Relaxed structures: Sb3Ta on amorphous ZrO2

The learned potential PET-MAD made the oxide and the electrode by melting and quenching. DFT then relaxed the atoms toward forces of 0.1 eV/Å.

A periodic stack of oxide and electrode (O84Sb35Ta11Zr42), relaxed in r2SCAN:
172
Lattice="10.5 0 0 0 10.5 0 0 0 27.7924" pbc="T T T"
Zr 6.612 8.106 0.154
Zr 7.896 1.471 0.433
Zr 4.038 10.163 0.416
Zr 3.63 3.051 0.643
O 0.206 4.949 0.735
O 7.094 10.115 0.903
O 7.267 3.424 1.01
O 1.758 2.265 1.217
O 5.873 6.305 1.189
Zr 9.793 6.574 1.171
O 2.22 9.881 1.327
O 9.657 2.392 1.375
O 4.851 8.578 1.375
O 8.058 7.91 1.726
O 4.612 1.259 1.773
O 2.286 7.151 1.764
O 10.334 10.246 1.944
O 3.978 4.492 2.011
Zr 4.16 6.846 2.315
O 8.656 5.356 2.516
O 7.706 1.31 2.633
Zr 8.381 9.669 2.553
Zr 0.74 1.596 2.784
Zr 8.176 3.379 2.896
Zr 1.53 8.634 2.927
O 10.27 7.462 3.099
Zr 5.704 0.973 3.558
O 3.439 8.327 3.727
O 6.632 9.669 3.729
O 2.458 2.591 3.822
O 10.017 2.89 3.826
O 6.09 3.059 3.85
O 1.413 0.008 4.034
Zr 3.996 4.068 4.004
O 5.114 5.944 4.063
O 2.555 5.455 4.272
Zr 8.912 6.324 4.285
O 9.17 9.837 4.503
O 4.12 0.399 4.766
O 8.143 4.346 4.805
O 7.536 7.392 5.252
O 1.325 8.224 5.428
O 6.737 1.075 5.568
Zr 2.7 1.695 5.624
O 10.283 5.687 5.551
Zr 3.479 9.029 5.632
Zr 7.361 9.646 5.693
O 0.545 1.595 5.842
O 4.256 3.012 5.767
Zr 10.11 3.48 5.821
Zr 5.635 6.649 5.845
Zr 1.82 5.98 5.948
Zr 0.271 10.025 5.856
Zr 6.749 3.191 6.043
O 5.505 8.767 6.173
O 3.618 6.997 6.358
O 1.506 4.056 6.494
O 2.344 10.372 6.635
O 6.115 4.987 6.708
O 8.55 2.925 6.882
O 9.011 9.515 6.966
Sb 0.112 1.103 9.021
Sb 6.025 2.404 9.184
Sb 8.811 9.46 9.168
Sb 5.891 10.068 9.244
Sb 2.833 5.888 9.937
Sb 3.158 2.599 10.048
Sb 10.214 4.02 10.316
Sb 2.271 10.263 10.44
Sb 5.697 6.294 11.118
Sb 7.543 2.19 11.67
Ta 10.451 1.513 11.831
Ta 1.81 4.415 12.137
Sb 8.761 6.221 12.109
Sb 6.17 9.926 12.128
Sb 1.73 7.325 12.327
Sb 9.264 9.579 12.282
Sb 4.22 3.19 12.762
Ta 6.566 4.503 13.139
Ta 1.42 10.035 13.214
Ta 9.517 3.649 13.264
Ta 6.606 7.435 13.6
Sb 4.034 0.338 13.772
Sb 1.409 2.273 14.101
Sb 3.879 7.728 14.309
Ta 9.841 7.826 14.377
Ta 9.575 0.75 14.677
Sb 0.964 5.421 14.682
Sb 7.483 2.575 14.987
Ta 8.46 5.449 15.049
Sb 7.589 9.412 15.235
Sb 5.497 5.537 15.521
Sb 1.054 9.45 15.899
Ta 10.054 3.231 16.094
Sb 3.648 2.158 16.518
Ta 7.2 7.28 17.044
Sb 9.992 7.12 17.276
Sb 1.814 4.342 17.379
Sb 4.523 8.405 17.518
Sb 9.671 0.944 17.628
Sb 8.314 4.729 17.859
Sb 6.046 2.445 18.088
Sb 7.73 9.494 18.657
Sb 3.853 0.42 18.837
Sb 0.98 9.617 18.818
Sb 4.22 4.145 19.464
Sb 5.612 6.739 19.505
O 0.756 3.32 20.855
O 2.099 6.281 20.88
O 5.157 3.553 21.322
O 3.587 9.259 21.322
O 8.27 2.021 21.376
O 9.538 6.202 21.383
O 7.489 8.465 21.636
Zr 0.64 5.133 21.655
Zr 7.759 10.356 21.815
O 9.95 10.448 21.757
Zr 3.358 7.35 21.92
O 5.965 0.774 22.037
Zr 10.185 2.107 21.992
O 3.031 1.838 22.342
Zr 6.828 3.141 22.367
Zr 4.1 0.159 22.608
Zr 8.239 6.906 22.688
Zr 3.58 3.711 22.78
O 4.402 5.852 22.81
O 7.258 5.027 22.94
O 9.781 3.808 22.975
O 1.842 7.979 23.204
O 1.881 4.839 23.299
Zr 0.401 9.611 23.367
O 9.572 8.161 23.632
O 10.368 1.231 23.922
O 5.308 3.565 23.862
O 4.413 8.766 23.872
O 7.755 10.265 23.931
O 6.62 7.487 24.004
O 2.29 10.302 24.009
O 7.635 2.4 24.175
O 4.814 0.782 24.59
Zr 5.676 5.841 24.555
O 8.918 6.068 24.652
O 3.051 3.135 24.808
Zr 8.862 4.074 24.812
Zr 6.171 9.32 24.94
Zr 2.76 8.204 25.075
O 3.661 6.356 25.265
Zr 8.923 0.801 25.362
Zr 2.64 1.239 25.399
Zr 2.026 5.041 25.418
O 10.431 9.601 25.449
Zr 5.671 2.446 25.578
O 6.933 4.395 25.646
O 1.152 6.955 25.598
O 0.206 4.272 25.717
Zr 9.534 7.625 25.779
O 7.785 8.704 26.189
O 6.939 1.116 26.385
O 9.022 2.662 26.484
O 5.938 6.642 26.462
O 1.075 1.389 26.6
O 2.56 9.634 26.592
O 5.224 9.281 26.72
O 3.977 1.446 26.979
O 5.112 3.709 27.16
O 2.356 4.016 27.192
O 9.296 0.301 27.349
O 8.42 6.3 27.428
Zr 0.344 3.22 27.59
Zr 6.685 5.052 27.637
Zr 0.653 10.009 27.626
O 10.428 8.118 27.714

A periodic stack of oxide and electrode (O84Sb35Ta11Zr42), relaxed in r2SCAN:
172
Lattice="10.5 0 0 0 10.5 0 0 0 27.5218" pbc="T T T"
Zr 8.948 9.585 0.012
O 5.225 0.121 0.286
Zr 1.968 6.005 0.323
Zr 4.639 8.672 0.258
O 1.131 1.095 0.352
Zr 8.406 2.949 0.364
O 4.427 3.499 0.378
O 9.792 4.591 0.377
O 8.967 0.986 0.747
Zr 2.427 2.682 0.706
O 7.143 8.86 0.738
O 5.426 6.71 0.836
O 6.526 2.157 0.991
O 7.353 4.723 1.079
O 3.04 7.613 1.207
O 8.585 6.987 1.287
O 2.279 4.565 1.707
O 0.573 6.612 1.734
O 3.709 1.452 1.932
Zr 5.628 4.034 1.88
O 9.737 9.378 1.997
Zr 10.391 0.976 2.203
Zr 9.425 5.335 2.247
Zr 5.607 0.653 2.296
O 4.961 9.091 2.344
O 9.182 2.917 2.403
O 1.386 2.353 2.662
Zr 7.856 8.394 2.755
Zr 4.496 7.132 2.86
Zr 0.879 8.159 3.001
O 1.493 10.142 2.961
O 4.435 5.067 3.132
O 6.593 6.87 3.148
O 7.317 10.418 3.236
O 5.796 2.606 3.29
O 2.51 6.923 3.626
Zr 2.713 1.161 3.686
O 9.547 7.361 3.684
O 0.17 4.594 3.849
Zr 2.237 4.604 3.858
O 7.982 4.795 3.961
O 9.834 1.061 4.291
O 4.575 0.488 4.352
O 3.285 3.009 4.505
Zr 9.125 3.172 4.524
O 4.75 7.281 4.946
O 7.697 8.46 4.902
Zr 6.832 6.214 5.091
O 0.971 8.231 5.145
Zr 7.589 0.09 5.287
O 7.404 2.15 5.346
Zr 5.319 2.983 5.273
O 2.158 0.648 5.665
O 2.404 5.37 5.728
Zr 2.829 7.248 5.676
Zr 9.505 7.897 5.758
O 5.807 4.751 5.896
Zr 0.26 0.884 6.179
O 10.222 2.718 6.219
O 8.468 6.333 6.26
Zr 4.237 0.077 6.355
O 9.274 9.951 6.358
O 6.136 10.061 6.429
O 4.663 1.946 6.822
O 3.325 8.829 6.922
Sb 0.39 7.332 8.581
Sb 4.08 7.65 8.725
Sb 7.359 7.532 9.192
Sb 1.091 10.278 9.176
Sb 6.314 10.241 9.45
Sb 9.339 4.966 9.617
Sb 4.197 2.157 9.794
Ta 3.59 10.058 10.293
Ta 2.093 7.665 10.846
Ta 9.69 7.413 11.242
Sb 6.734 3.274 11.265
Sb 1.048 5.046 11.405
Sb 1.933 1.944 11.5
Ta 7.299 5.928 11.605
Sb 4.563 6.518 11.563
Sb 8.929 10.325 11.845
Ta 6.119 0.708 12.036
Ta 6.798 8.508 11.996
Ta 1.118 9.834 12.081
Sb 4.045 9.393 12.973
Sb 4.2 2.445 13.413
Sb 9.455 5.329 13.389
Sb 1.333 7.43 13.552
Ta 9.165 8.254 13.96
Sb 6.677 3.957 14.146
Sb 6.524 6.98 14.352
Sb 7.213 10.336 14.558
Sb 0.709 10.195 14.828
Sb 2.843 5.407 15.809
Sb 0.846 3.066 15.915
Sb 3.533 1.36 16.054
Sb 9.128 6.811 16.395
Sb 8.114 2.045 16.459
Ta 9.128 9.764 16.634
Sb 4.848 9.278 16.727
Sb 5.194 5.36 17.44
Ta 1.147 0.389 17.475
Ta 6.758 0.242 18.175
Sb 4.976 2.582 18.154
Sb 7.645 8.089 18.517
Sb 2.625 6.059 18.572
Sb 0.114 8.211 18.569
Sb 0.507 3.435 18.67
Sb 9.429 0.894 19.055
Sb 2.966 9.24 19.068
Sb 2.625 1.838 19.712
O 6.467 0.22 20.132
O 7.884 2.889 20.77
O 5.244 3.989 20.776
O 5.504 7.402 20.966
Zr 6.074 2.208 21.086
O 8.059 8.803 21.299
O 2.986 5.58 21.488
O 9.601 5.841 21.466
Zr 5.909 9.163 21.721
O 0.52 3.728 21.827
Zr 4.937 5.649 21.808
O 1.184 7.711 21.896
O 0.772 0.204 21.997
Zr 8.946 3.924 22.04
O 4.964 0.611 22.118
Zr 9.22 10.318 22.117
Zr 1.219 5.713 22.336
Zr 2.158 9.277 22.503
O 7.219 5.404 22.632
Zr 8.455 7.11 22.553
O 9.491 1.878 22.731
O 4.066 8.617 23.025
Zr 1.156 2.092 23.117
O 6.139 2.773 23.078
O 3.007 3.087 23.345
O 7.661 0.233 23.379
O 6.731 8.18 23.38
O 9.53 8.798 23.437
O 2.627 0.584 23.823
Zr 4.423 1.619 23.794
O 4.852 5.591 23.915
O 2.292 6.211 24.018
O 8.588 3.769 24.091
O 9.747 6.272 24.054
O 0.897 4.006 24.35
O 1.706 8.737 24.444
Zr 6.521 4.341 24.499
Zr 8.742 1.74 24.723
O 0.301 1.101 24.776
Zr 3.635 7.652 24.874
Zr 2.947 4.484 24.988
Zr 6.897 9.426 24.968
O 5.48 0.469 25.119
Zr 10.413 7.932 25.119
O 4.767 3.329 25.219
Zr 9.984 4.721 25.662
O 8.184 0.168 25.948
O 7.636 5.399 25.889
Zr 1.786 0.18 26.001
O 7.106 2.675 25.97
O 5.597 8.062 25.96
O 8.397 8.11 26.021
O 9.618 2.798 26.253
O 3.421 6.199 26.285
O 3.223 9.135 26.345
O 3.199 1.599 26.431
O 0.499 6.427 26.361
O 0.262 9.311 26.633
O 1.903 4.115 26.733
Zr 5.33 1.906 26.793
Zr 7.198 6.707 27.399

A periodic stack of oxide and electrode (O84Sb35Ta11Zr42), relaxed in r2SCAN:
172
Lattice="10.5 0 0 0 10.5 0 0 0 27.707" pbc="T T T"
O 4.516 2.3 0.006
Zr 6.858 5.477 0.368
Zr 3.681 7.076 0.368
Zr 8.66 8.867 0.376
O 2.494 0.32 0.502
Zr 9.73 3.847 0.501
O 4.772 8.87 0.557
O 8.459 2.074 0.715
O 0.975 2.552 0.72
O 1.905 8.026 0.941
Zr 6.383 2.054 1.148
O 10.401 10.256 1.133
O 7.223 7.61 1.223
O 0.622 4.977 1.283
O 5.127 6.078 1.379
O 9.763 7.675 1.585
O 3.045 3.842 1.664
O 6.184 3.954 1.742
O 8.351 5.194 1.919
O 7.808 10.023 1.851
O 5.124 0.698 1.987
Zr 1.877 9.684 2.11
Zr 5.885 9.192 2.31
Zr 0.98 6.591 2.35
Zr 9.316 1.026 2.471
O 3.135 6.641 2.575
O 9.762 3.074 2.679
Zr 1.458 3.137 2.849
Zr 4.354 4.816 2.873
O 1.065 0.946 3.126
O 7.361 1.886 3.099
Zr 8.316 7.082 3.078
O 3.754 9.383 3.166
Zr 7.731 3.917 3.455
O 1.644 4.922 3.747
O 6.287 7.749 3.654
O 1.334 8.44 3.7
O 3.46 2.748 3.833
O 10.152 6.505 3.846
O 5.798 4.021 4.126
Zr 4.258 0.907 4.185
O 6.137 10.265 4.23
O 9.279 0.706 4.447
O 7.818 5.646 4.537
Zr 3.307 7.569 4.524
O 8.607 8.328 4.716
O 4.1 5.673 4.766
O 0.815 2.847 5.113
Zr 0.809 0.793 5.24
Zr 7.359 1.227 5.229
O 2.744 0.385 5.287
O 8.121 3.194 5.456
Zr 10.471 7.774 5.531
O 5.36 1.861 5.642
Zr 6.703 8.616 5.583
Zr 1.296 4.754 5.756
O 1.842 6.882 5.758
O 4.621 8.355 5.848
Zr 4.689 3.869 5.883
O 0.339 9.593 6.147
O 10.031 5.657 6.439
Zr 7.993 5.044 6.469
O 7.41 10.253 6.495
O 2.864 4.113 6.73
O 7.252 7.027 6.855
O 6.133 4.455 7.021
Sb 4.386 8.63 8.081
Ta 6.893 7.351 8.778
Sb 9.615 8.276 8.85
Sb 10.444 1.639 9.066
Sb 4.171 6.045 9.332
Sb 7.402 10.032 9.576
Sb 8.406 5.068 9.666
Sb 0.895 5.972 10.015
Sb 2.029 3.124 10.434
Sb 1.897 10.434 10.36
Sb 5.237 8.503 11.068
Sb 6.283 2.934 11.16
Ta 9.813 9.868 11.22
Ta 8.118 7.603 11.3
Ta 6.136 5.699 11.394
Sb 9.168 2.101 11.679
Sb 1.167 7.788 12.336
Sb 3.91 5.515 12.939
Sb 7.71 9.983 13.115
Sb 1.62 2.314 13.251
Sb 8.241 5.498 13.322
Sb 4.561 1.925 13.396
Ta 6.116 7.535 13.645
Ta 9.37 7.888 13.87
Sb 3.814 9.13 13.991
Ta 6.151 4.072 14.387
Sb 8.211 2.271 15.091
Ta 3.06 4.06 15.054
Sb 0.384 5.256 15.204
Ta 5.982 0.352 15.359
Sb 0.101 10.114 15.455
Ta 2.884 0.819 15.583
Ta 0.469 2.499 15.854
Sb 4.999 6.179 15.905
Sb 7.573 8.578 15.904
Sb 2.167 8.241 16.3
Sb 4.806 2.618 16.576
Sb 7.396 4.899 17.101
Sb 1.843 4.625 17.584
Sb 4.242 9.82 17.66
Sb 7.2 0.612 18.078
Sb 1.87 1.66 18.207
Sb 9.474 2.53 18.245
Sb 0.069 9.259 18.27
Sb 8.061 8.024 18.665
Sb 6.007 3.261 19.05
O 0.682 0.231 20.902
O 0.436 4.121 21.036
O 7.654 5.184 21.034
O 3.968 9.231 21.061
O 3.713 5.434 21.3
O 1.632 7.512 21.267
Zr 2.59 0.235 21.447
O 3.023 2.168 21.432
Zr 2.312 3.96 21.585
O 5.639 7.279 21.592
Zr 5.812 5.295 21.685
O 7.534 0.057 21.762
O 8.444 2.462 21.899
Zr 9.21 4.382 21.95
Zr 9.633 0.725 22.047
Zr 3.478 7.447 22.028
Zr 5.933 9.351 22.102
O 5.145 0.617 22.633
O 9.787 6.184 22.831
Zr 0.432 7.782 22.804
O 6.009 3.732 22.938
O 9.722 9.393 22.943
Zr 6.749 1.748 22.952
O 2.089 9.674 23.047
O 0.398 1.778 23.202
O 2.129 4.197 23.536
O 4.545 8.496 23.611
O 2.179 7.194 23.805
O 7.059 8.676 23.771
O 4.716 5.882 23.948
O 9.309 3.981 24.048
O 8.279 0.821 24.254
O 7.263 5.85 24.505
Zr 0.642 3.118 24.616
Zr 2.824 9.161 24.848
Zr 8.709 9.299 24.794
O 6.381 2.279 24.904
Zr 5.876 7.408 24.924
O 10.033 7.72 24.903
Zr 5.843 4.256 25.065
Zr 2.802 5.661 25.124
Zr 9.318 5.825 25.066
O 0.782 5.08 25.501
O 3.93 3.964 25.596
O 4.168 10.377 25.583
O 1.249 9.893 25.846
O 1.872 2.18 26.003
O 3.631 7.549 25.968
Zr 7.899 1.73 26.161
O 9.85 2.545 26.327
O 7.656 8.233 26.276
O 5.69 6.033 26.522
O 9.144 10.41 26.576
O 6.945 3.618 26.925
O 8.861 5.393 27.038
Zr 0.639 0.793 27.075
O 2.785 5.456 27.225
O 6.511 0.676 27.261
Zr 4.421 0.257 27.438
Zr 2.875 3.367 27.4
